Relaxed crystal structures

Hg6Si2O7 (C2/m), relaxed in PBE:
{"group": "C2/m", "cell": {"a": 11.9, "b": 7.885, "c": 6.316, "beta": 112.27}, "sites": [["Hg", "4i", 0.3853, 0, 0.9596], ["Hg", "8j", 0.117, 0.2615, 0.5838], ["Si", "4i", 0.1483, 0, 0.1072], ["O", "2a", 0, 0, 0], ["O", "4i", 0.1953, 0, 0.8906], ["O", "8j", 0.193, 0.1735, 0.2633]]}

Cd2SiO4 (Fddd), relaxed in PBE:
{"group": "Fddd", "origin": 2, "cell": {"a": 6.106, "b": 11.934, "c": 10.016}, "sites": [["Si", "8a", 0.125, 0.125, 0.125], ["Cd", "16g", 0.125, 0.125, 0.4386], ["O", "32h", -0.0297, 0.0509, 0.2282]]}

MgSiAs2 (I-42d), relaxed in PBE:
{"group": "I-42d", "cell": {"a": 5.967, "c": 10.8}, "sites": [["Mg", "4a", 0, 0, 0], ["Si", "4b", 0, 0, 0.5], ["As", "8d", 0.286, 0.25, 0.125]]}

CsTlSiO4 (Cc), relaxed in PBE:
{"group": "Cc", "cell": {"a": 5.892, "b": 9.748, "c": 9.41, "beta": 89.93}, "sites": [["Cs", "4a", 0.05, -0.0094, 0.255], ["Tl", "4a", 0.5387, 0.1659, 0.9521], ["Si", "4a", 0.0419, 0.328, 0.0588], ["O", "4a", 0.2735, 0.3175, 0.9586], ["O", "4a", 0.9015, 0.4672, 0.0093], ["O", "4a", 0.8742, 0.1935, 0.0345], ["O", "4a", 0.1234, 0.331, 0.2252]]}

LiSiB3 (R-3m), relaxed in PBE:
{"group": "R-3m", "cell": {"a": 4.917, "c": 16.743}, "sites": [["B", "18h", 0.1174, 0.2348, 0.0437], ["Si", "6c", 0, 0, 0.4299], ["Li", "6c", 0, 0, 0.2705]]}

K3AuSi4 (Pmmn), relaxed in PBE:
{"group": "Pmmn", "origin": 1, "cell": {"a": 6.71, "b": 12.002, "c": 5.945}, "sites": [["Au", "2a", 0, 0, 0.6924], ["Si", "4f", 0.192, 0, 0.0616], ["Si", "4e", 0, 0.1081, 0.3263], ["K", "2b", 0, 0.5, 0.4205], ["K", "4e", 0, 0.2684, 0.8357]]}
